Relaxed structures: C2/c LiTa3O8(110) on Fm-3m KI(100)

2 cells of LiTa3O8(110) on 3 of KI(100), with [001] along [011]; the film is strained by +0.3% and −1.5% in the plane and +0.5% along its normal. The learned potential PET-MAD placed the film on the substrate, for up to three pairs of terminations. DFT then relaxed up to 6 Å on each side of the interface, with the rest of the substrate held and the rest of the film rigid, and the same atoms of each slab alone.

The interface (18 I, 18 K, 12 Li, 96 O and 36 Ta atoms), relaxed in r2SCAN+rVV10:
180
Lattice="4.9589 0 0 0 14.8766 0 0 0 57.6" pbc="T T F"
I 0.001 0.001 7.113
K 2.482 2.482 7.147
I 0.001 4.96 7.113
K 2.482 7.44 7.147
I 0.001 9.918 7.113
K 2.482 12.399 7.147
K 0.012 0.009 10.619
I 2.476 2.48 10.635
K 0.012 4.968 10.619
I 2.476 7.439 10.635
K 0.012 9.927 10.619
I 2.476 12.398 10.635
I 0 0 14.132
K 2.479 2.479 14.132
I 0 4.959 14.132
K 2.479 7.438 14.132
I 0 9.918 14.132
K 2.479 12.397 14.132
K 0 0 17.639
I 2.479 2.479 17.639
K 0 4.959 17.639
I 2.479 7.438 17.639
K 0 9.918 17.639
I 2.479 12.397 17.639
K 2.48 2.451 21.016
I 4.952 4.933 21.112
K 2.476 7.41 21.132
I 0 9.925 21.104
K 2.482 12.402 21.218
I 4.957 14.855 21.27
I 2.354 2.574 24.365
K 0.059 9.739 24.543
K 4.93 5.037 24.618
I 2.473 7.355 24.603
I 2.519 12.374 24.88
K 4.906 0.117 24.999
Li 2.911 2.662 26.928
O 4.525 1.762 27.125
O 4.486 9.489 27.07
Li 3.192 10.933 27.149
O 1.841 3.147 28.363
O 1.816 10.656 28.396
Ta 0.234 2.157 28.741
Ta 0.22 9.649 28.701
O 4.3 3.929 29.003
O 4.247 11.413 29.002
O 1.267 0.554 29.106
O 1.212 8.02 29.092
O 2.208 5.633 29.848
O 3.609 1.631 29.907
O 3.583 9.089 29.876
O 2.179 13.067 29.923
Ta 2.736 3.854 30.011
Ta 2.708 11.287 30.062
Ta 2.622 0.027 30.334
Ta 2.594 7.485 30.286
O 1.115 2.876 30.885
O 1.09 10.318 30.897
O 4.301 6.735 30.977
O 4.327 14.153 30.976
O 3.581 3.834 31.747
O 3.568 11.274 31.788
O 1.799 0.265 31.978
O 1.798 7.698 31.954
Ta 0.206 3.079 32.588
Ta 0.2 10.51 32.605
O 0.933 4.969 32.744
Ta 0.143 6.663 32.682
Ta 0.15 14.094 32.698
O 4.28 1.337 32.837
O 4.281 8.773 32.84
O 0.939 12.405 32.76
O 1.778 2.481 33.603
O 1.778 9.919 33.603
O 3.525 6.459 33.664
O 3.525 13.898 33.664
Li 2.635 4.644 33.936
Li 2.635 12.082 33.936
Ta 2.647 0.805 33.981
Ta 2.647 8.243 33.981
O 1.036 7.333 34.383
O 1.036 14.771 34.383
O 4.366 3.6 34.471
O 4.366 11.038 34.471
O 3.352 1.045 35.689
O 3.352 8.483 35.689
O 1.721 4.749 35.776
O 1.721 12.187 35.776
Ta 0.112 3.836 36.181
Li 0.122 7.435 36.23
Ta 0.112 11.274 36.181
Li 0.122 14.873 36.23
O 4.194 5.62 36.498
O 4.194 13.058 36.498
O 0.981 2.161 36.559
O 0.981 9.599 36.559
O 3.44 3.309 37.318
O 3.44 10.747 37.318
O 1.831 7.119 37.377
O 1.831 14.558 37.377
Ta 2.588 1.585 37.509
Ta 2.58 5.428 37.478
Ta 2.588 9.023 37.509
Ta 2.58 12.866 37.478
O 0.954 4.404 38.216
O 0.954 11.842 38.216
O 4.191 0.751 38.281
O 4.191 8.189 38.281
O 3.451 5.379 39.188
O 3.451 12.817 39.188
O 1.728 1.73 39.254
O 1.728 9.168 39.254
Ta 0.104 0.707 39.991
Ta 0.097 4.551 39.962
Ta 0.104 8.145 39.991
Ta 0.097 11.99 39.962
O 0.854 6.453 40.092
O 0.854 13.891 40.092
O 4.203 2.827 40.151
O 4.203 10.265 40.151
O 1.704 3.973 40.912
O 1.704 11.411 40.912
O 3.45 0.513 40.973
O 3.45 7.951 40.973
Li 2.56 6.136 41.246
Li 2.56 13.574 41.246
Ta 2.573 2.297 41.291
Ta 2.573 9.735 41.291
O 0.961 1.387 41.692
O 0.961 8.825 41.692
O 4.291 5.092 41.78
O 4.291 12.53 41.78
O 3.278 2.537 42.999
O 3.278 9.975 42.999
O 1.647 6.241 43.086
O 1.647 13.679 43.086
Li 0.048 1.489 43.539
Ta 0.037 5.328 43.49
Li 0.048 8.927 43.539
Ta 0.037 12.766 43.49
O 4.119 7.112 43.807
O 4.119 14.55 43.807
O 0.906 3.653 43.868
O 0.906 11.091 43.868
O 3.368 4.797 44.638
O 3.368 12.236 44.638
O 1.743 1.174 44.711
O 1.743 8.612 44.711
Ta 2.533 6.926 44.771
Ta 2.533 14.365 44.771
Ta 2.475 3.071 44.887
Ta 2.475 10.51 44.887
O 0.893 5.867 45.49
O 0.893 13.305 45.49
O 4.06 2.284 45.7
O 4.06 9.722 45.7
O 3.321 6.839 46.487
O 3.321 14.277 46.487
O 1.55 3.25 46.577
O 1.55 10.688 46.577
Ta 0.068 6.079 47.145
Ta 0.068 13.517 47.145
Ta 4.9 2.258 47.439
Ta 4.9 9.696 47.439
O 0.469 0.481 47.602
O 4.024 4.497 47.594
O 0.469 7.919 47.602
O 4.024 11.935 47.594
O 3.322 2.172 48.42
O 1.421 5.544 48.372
O 3.322 9.611 48.42
O 1.421 12.982 48.372
Ta 2.447 3.931 48.756
Ta 2.447 11.369 48.756
O 0.823 2.945 49.102
O 0.823 10.383 49.102
O 3.109 4.206 50.391
O 3.109 11.644 50.391
Li 4.733 3.424 50.514
Li 4.733 10.862 50.514

The strained slab of C2/c LiTa3O8(110) alone (12 Li, 96 O and 36 Ta atoms), relaxed in r2SCAN+rVV10:
144
Lattice="4.9589 0 0 0 14.8766 0 0 0 38.4" pbc="T T F"
O 4.474 1.916 7.497
O 4.474 9.354 7.497
Li 3.195 3.269 7.562
Li 3.194 10.706 7.561
O 1.798 3.192 8.774
O 1.798 10.631 8.773
Ta 0.219 2.152 9.106
Ta 0.219 9.591 9.106
O 4.228 3.926 9.355
O 4.228 11.364 9.354
O 1.238 0.544 9.493
O 1.238 7.983 9.493
O 3.586 1.631 10.295
O 2.19 5.62 10.297
O 3.587 9.07 10.296
O 2.19 13.058 10.296
Ta 2.705 3.838 10.441
Ta 2.706 11.276 10.441
Ta 2.599 0.03 10.716
Ta 2.599 7.469 10.716
O 1.091 2.872 11.292
O 1.091 10.31 11.292
O 4.306 6.715 11.379
O 4.306 14.153 11.38
O 3.568 3.828 12.165
O 3.568 11.266 12.164
O 1.786 0.255 12.371
O 1.786 7.694 12.371
Ta 0.192 3.065 13.001
Ta 0.192 10.504 13.001
Ta 0.135 6.649 13.094
Ta 0.135 14.087 13.094
O 4.267 1.327 13.24
O 0.926 4.957 13.158
O 4.267 8.765 13.24
O 0.926 12.395 13.158
O 1.765 2.47 14.006
O 1.765 9.908 14.006
O 3.512 6.449 14.067
O 3.512 13.887 14.067
Li 2.622 4.633 14.339
Li 2.622 12.072 14.339
Ta 2.635 0.794 14.384
Ta 2.635 8.232 14.384
O 1.023 7.322 14.786
O 1.023 14.761 14.786
O 4.353 3.589 14.874
O 4.353 11.028 14.874
O 3.34 1.034 16.093
O 3.34 8.473 16.093
O 1.708 4.738 16.18
O 1.708 12.177 16.18
Ta 0.099 3.825 16.584
Li 0.11 7.424 16.633
Ta 0.099 11.263 16.584
Li 0.11 14.863 16.633
O 4.181 5.609 16.901
O 4.181 13.047 16.901
O 0.968 2.15 16.962
O 0.968 9.588 16.962
O 3.428 3.298 17.721
O 3.428 10.736 17.721
O 1.818 7.109 17.78
O 1.818 14.547 17.78
Ta 2.575 1.574 17.912
Ta 2.567 5.417 17.881
Ta 2.575 9.012 17.912
Ta 2.567 12.855 17.881
O 0.941 4.393 18.619
O 0.941 11.831 18.619
O 4.178 0.74 18.684
O 4.178 8.178 18.684
O 3.439 5.368 19.59
O 3.439 12.807 19.59
O 1.716 1.72 19.657
O 1.716 9.158 19.657
Ta 0.091 0.696 20.394
Ta 0.084 4.541 20.366
Ta 0.091 8.134 20.394
Ta 0.084 11.979 20.366
O 0.842 6.442 20.495
O 0.842 13.881 20.495
O 4.19 2.816 20.554
O 4.19 10.254 20.554
O 1.691 3.962 21.315
O 1.691 11.4 21.315
O 3.437 0.502 21.376
O 3.437 7.941 21.376
Li 2.548 6.125 21.649
Li 2.548 13.564 21.649
Ta 2.56 2.286 21.694
Ta 2.56 9.724 21.694
O 0.948 1.376 22.095
O 0.948 8.814 22.095
O 4.278 5.081 22.183
O 4.278 12.52 22.183
O 3.265 2.526 23.402
O 3.265 9.965 23.402
O 1.634 6.23 23.489
O 1.634 13.669 23.489
Li 0.035 1.478 23.942
Ta 0.024 5.317 23.893
Li 0.035 8.916 23.942
Ta 0.024 12.755 23.893
O 4.106 7.101 24.21
O 4.106 14.539 24.21
O 0.893 3.642 24.271
O 0.893 11.08 24.271
O 3.356 4.787 25.041
O 3.356 12.225 25.041
O 1.73 1.163 25.114
O 1.73 8.601 25.114
Ta 2.52 6.916 25.174
Ta 2.52 14.354 25.174
Ta 2.463 3.061 25.29
Ta 2.463 10.499 25.29
O 0.88 5.856 25.893
O 0.88 13.294 25.893
O 4.048 2.273 26.103
O 4.048 9.712 26.103
O 3.309 6.828 26.89
O 3.309 14.267 26.89
O 1.537 3.239 26.98
O 1.537 10.677 26.98
Ta 0.055 6.068 27.548
Ta 0.055 13.506 27.548
Ta 4.887 2.247 27.842
Ta 4.887 9.685 27.842
O 0.457 0.47 28.005
O 4.012 4.486 27.997
O 0.457 7.908 28.005
O 4.012 11.925 27.997
O 3.31 2.162 28.823
O 1.408 5.533 28.776
O 3.31 9.6 28.823
O 1.408 12.972 28.776
Ta 2.434 3.92 29.159
Ta 2.434 11.359 29.159
O 0.81 2.934 29.505
O 0.81 10.372 29.505
O 3.096 4.195 30.794
O 3.096 11.634 30.794
Li 4.72 3.413 30.917
Li 4.72 10.851 30.917

The interface (18 I, 18 K, 12 Li, 96 O and 36 Ta atoms), relaxed in r2SCAN+rVV10:
180
Lattice="4.9589 0 0 0 14.8766 0 0 0 57.6" pbc="T T F"
I 0.001 0.001 7.207
K 2.482 2.482 7.242
I 0.001 4.96 7.207
K 2.482 7.44 7.242
I 0.001 9.918 7.207
K 2.482 12.399 7.242
K 0.012 0.009 10.713
I 2.476 2.48 10.73
K 0.012 4.968 10.713
I 2.476 7.439 10.73
K 0.012 9.927 10.713
I 2.476 12.398 10.73
I 0 0 14.227
K 2.479 2.479 14.227
I 0 4.959 14.227
K 2.479 7.438 14.227
I 0 9.918 14.227
K 2.479 12.397 14.227
K 0 0 17.733
I 2.479 2.479 17.733
K 0 4.959 17.733
I 2.479 7.438 17.733
K 0 9.918 17.733
I 2.479 12.397 17.733
I 4.944 9.874 21.13
K 2.453 2.428 21.248
K 2.461 7.402 21.22
K 2.463 12.352 21.218
I 4.937 0.012 21.349
I 4.936 4.856 21.276
I 2.463 7.429 24.627
K 4.956 9.819 24.572
I 2.497 12.195 24.61
K 4.862 4.969 24.806
K 4.874 14.615 24.954
I 2.276 2.386 25.784
O 0.404 5.777 27.169
O 0.41 13.283 27.158
Li 1.551 1.962 28.424
O 2.685 7.185 28.472
O 2.681 14.639 28.46
Ta 1.062 6.193 28.714
Ta 1.083 13.613 28.717
O 0.254 0.567 29.1
O 0.247 8.041 29.141
O 2.032 4.54 29.184
O 2.029 11.912 29.177
Li 1.162 9.768 29.335
O 3.001 2.179 29.839
O 4.418 5.674 29.944
O 2.994 9.621 29.93
O 4.428 13.091 29.925
Ta 3.599 0.394 30.042
Ta 3.572 7.799 30.048
Ta 3.45 4.058 30.335
Ta 3.457 11.507 30.362
O 0.214 10.649 30.939
O 0.174 3.233 30.991
O 1.973 6.869 30.989
O 1.989 14.291 30.973
O 4.415 0.374 31.812
O 4.408 7.817 31.833
O 2.637 4.218 31.996
O 2.636 11.67 32.011
Ta 1.018 7.04 32.634
Ta 1.039 14.492 32.622
Ta 0.974 3.195 32.723
Ta 0.977 10.633 32.739
O 1.768 1.506 32.791
O 1.764 8.961 32.803
O 0.156 5.285 32.863
O 0.15 12.721 32.851
O 2.612 6.444 33.641
O 2.612 13.883 33.641
O 4.358 2.985 33.702
O 4.358 10.423 33.702
Li 3.469 1.169 33.974
Ta 3.481 4.768 34.019
Li 3.469 8.608 33.974
Ta 3.481 12.207 34.019
O 1.869 3.858 34.421
O 1.869 11.296 34.421
O 0.24 0.125 34.509
O 0.24 7.564 34.509
O 4.186 5.009 35.728
O 4.186 12.447 35.728
O 2.555 1.274 35.815
O 2.555 8.713 35.815
Ta 0.945 0.361 36.219
Ta 0.945 7.799 36.219
Li 0.956 3.96 36.268
Li 0.956 11.399 36.268
O 0.068 2.145 36.536
O 0.068 9.583 36.536
O 1.814 6.124 36.597
O 1.814 13.562 36.597
O 2.664 3.644 37.415
O 4.274 7.272 37.356
O 2.664 11.083 37.415
O 4.274 14.711 37.356
Ta 3.413 1.953 37.516
Ta 3.422 5.548 37.547
Ta 3.413 9.391 37.516
Ta 3.422 12.986 37.547
O 1.788 0.929 38.254
O 0.066 4.714 38.319
O 1.788 8.367 38.254
O 0.066 12.152 38.319
O 4.285 1.904 39.226
O 4.285 9.342 39.226
O 2.562 5.694 39.292
O 2.562 13.132 39.292
Ta 0.93 1.077 40.001
Ta 0.937 4.67 40.029
Ta 0.93 8.515 40.001
Ta 0.937 12.109 40.029
O 1.688 2.978 40.13
O 1.688 10.416 40.13
O 0.078 6.79 40.19
O 0.078 14.228 40.19
O 2.537 0.498 40.95
O 4.284 4.476 41.011
O 2.537 7.936 40.95
O 4.284 11.915 41.011
Li 3.394 2.661 41.284
Ta 3.406 6.26 41.329
Li 3.394 10.1 41.284
Ta 3.406 13.698 41.329
O 1.794 5.35 41.731
O 1.794 12.788 41.731
O 0.166 1.617 41.818
O 0.166 9.056 41.818
O 4.111 6.501 43.037
O 4.111 13.939 43.037
O 2.48 2.766 43.124
O 2.48 10.204 43.124
Ta 0.87 1.853 43.528
Ta 0.87 9.291 43.528
Li 0.881 5.452 43.577
Li 0.881 12.89 43.577
O 4.952 3.637 43.845
O 4.952 11.075 43.845
O 1.74 0.178 43.906
O 1.74 7.616 43.906
O 4.205 1.347 44.703
O 2.582 5.109 44.742
O 4.205 8.786 44.703
O 2.582 12.547 44.742
Ta 3.373 3.436 44.806
Ta 3.373 10.875 44.806
Ta 3.322 7.023 44.936
Ta 3.322 14.462 44.936
O 1.718 2.389 45.52
O 1.718 9.828 45.52
O 4.885 6.237 45.727
O 4.885 13.675 45.727
O 4.123 3.405 46.607
O 2.345 7.192 46.558
O 4.123 10.843 46.607
O 2.345 14.631 46.558
Ta 0.885 2.523 47.17
Ta 0.885 9.962 47.17
Ta 0.756 6.233 47.522
Ta 0.756 13.672 47.522
O 4.864 0.958 47.624
O 1.331 4.42 47.638
O 4.864 8.396 47.624
O 1.331 11.858 47.638
Li 3.179 4.258 48.209
Li 3.179 11.697 48.209
O 2.307 2.126 48.346
O 2.307 9.564 48.346
O 4.077 6.026 48.421
O 4.077 13.464 48.421
Ta 3.264 0.428 48.861
Ta 3.264 7.867 48.861
O 1.637 6.872 49.079
O 1.637 14.31 49.079
O 3.842 0.844 50.424
O 3.842 8.282 50.424

The strained slab of C2/c LiTa3O8(110) alone (12 Li, 96 O and 36 Ta atoms), relaxed in r2SCAN+rVV10:
144
Lattice="4.9589 0 0 0 14.8766 0 0 0 38.4" pbc="T T F"
O 0.472 5.768 7.553
O 0.473 13.207 7.553
O 2.711 7.134 8.894
O 2.711 14.573 8.894
Ta 1.073 6.16 9.11
Ta 1.074 13.599 9.11
O 0.259 0.562 9.565
O 2.018 4.456 9.622
O 0.258 7.999 9.565
O 2.018 11.895 9.622
Li 1.157 2.325 9.731
Li 1.155 9.76 9.735
O 2.995 2.155 10.34
O 4.428 5.624 10.348
O 2.995 9.593 10.34
O 4.428 13.063 10.348
Ta 3.579 0.345 10.463
Ta 3.578 7.783 10.463
Ta 3.45 4.051 10.785
Ta 3.45 11.489 10.784
O 0.209 3.173 11.368
O 1.991 6.832 11.421
O 0.209 10.611 11.368
O 1.991 14.271 11.421
O 4.412 0.338 12.248
O 4.412 7.776 12.248
O 2.632 4.196 12.44
O 2.632 11.635 12.44
Ta 1.021 7.013 13.054
Ta 1.022 14.451 13.054
O 1.761 1.484 13.229
Ta 0.969 3.161 13.162
O 1.761 8.922 13.228
Ta 0.969 10.6 13.162
O 0.146 5.242 13.276
O 0.146 12.68 13.276
O 4.353 2.948 14.13
O 2.606 6.408 14.069
O 4.353 10.386 14.13
O 2.606 13.846 14.069
Li 3.463 1.133 14.402
Ta 3.475 4.732 14.447
Li 3.463 8.571 14.402
Ta 3.475 12.17 14.447
O 1.863 3.822 14.849
O 1.863 11.26 14.849
O 0.234 0.089 14.937
O 0.234 7.527 14.937
O 2.549 1.238 16.242
O 4.18 4.972 16.155
O 2.549 8.676 16.242
O 4.18 12.411 16.155
Ta 0.939 0.325 16.646
Ta 0.939 7.763 16.646
Li 0.95 3.924 16.695
Li 0.95 11.362 16.695
O 0.062 2.109 16.964
O 1.808 6.088 17.024
O 0.062 9.547 16.964
O 1.808 13.526 17.024
O 2.658 3.608 17.843
O 4.268 7.236 17.784
O 2.658 11.046 17.843
O 4.268 14.674 17.784
Ta 3.407 1.916 17.944
Ta 3.407 9.355 17.944
Ta 3.416 5.512 17.975
Ta 3.416 12.95 17.975
O 1.782 0.892 18.682
O 0.06 4.678 18.747
O 1.782 8.331 18.682
O 0.06 12.116 18.747
O 4.279 1.868 19.653
O 2.556 5.657 19.72
O 4.279 9.306 19.653
O 2.556 13.096 19.72
Ta 0.925 1.04 20.428
Ta 0.925 8.479 20.428
Ta 0.931 4.634 20.456
Ta 0.931 12.072 20.456
O 1.682 2.942 20.558
O 0.072 6.754 20.617
O 1.682 10.38 20.558
O 0.072 14.192 20.617
O 2.531 0.461 21.378
O 4.278 4.44 21.439
O 2.531 7.9 21.378
O 4.278 11.878 21.439
Li 3.388 2.625 21.712
Li 3.388 10.063 21.712
Ta 3.4 6.224 21.756
Ta 3.4 13.662 21.756
O 0.16 1.581 22.246
O 1.788 5.314 22.158
O 0.16 9.019 22.246
O 1.788 12.752 22.158
O 4.105 6.464 23.465
O 4.105 13.902 23.465
O 2.474 2.73 23.552
O 2.474 10.168 23.552
Ta 0.865 1.816 23.956
Li 0.875 5.416 24.005
Ta 0.865 9.255 23.956
Li 0.875 12.854 24.005
O 1.734 0.141 24.334
O 4.947 3.6 24.273
O 1.734 7.58 24.334
O 4.947 11.039 24.273
O 4.199 1.311 25.131
O 4.199 8.749 25.131
Ta 3.367 3.4 25.234
O 2.576 5.073 25.17
Ta 3.367 10.838 25.234
O 2.576 12.511 25.17
Ta 3.317 6.987 25.364
Ta 3.317 14.425 25.364
O 1.712 2.353 25.948
O 1.712 9.791 25.948
O 4.879 6.201 26.155
O 4.879 13.639 26.155
O 4.117 3.368 27.035
O 2.339 7.156 26.985
O 4.117 10.807 27.035
O 2.339 14.594 26.985
Ta 0.879 2.487 27.598
Ta 0.879 9.925 27.598
Ta 0.751 6.197 27.95
Ta 0.751 13.635 27.95
O 4.858 0.921 28.052
O 1.325 4.384 28.065
O 4.858 8.36 28.052
O 1.325 11.822 28.065
Li 3.174 4.222 28.637
Li 3.174 11.66 28.637
O 2.301 2.089 28.774
O 4.072 5.989 28.849
O 2.301 9.527 28.774
O 4.072 13.428 28.849
Ta 3.258 0.392 29.289
Ta 3.258 7.83 29.289
O 1.632 6.836 29.507
O 1.632 14.274 29.507
O 3.836 0.807 30.852
O 3.836 8.245 30.852
